Relaxed crystal structures

Mn4CoIr (P4/mmm), relaxed in r2SCAN:
{"group": "P4/mmm", "cell": {"a": 3.047, "c": 8.599}, "sites": [["Mn", "2g", 0, 0, 0.3234], ["Mn", "2h", 0.5, 0.5, 0.1567], ["Co", "1a", 0, 0, 0], ["Ir", "1d", 0.5, 0.5, 0.5]]}
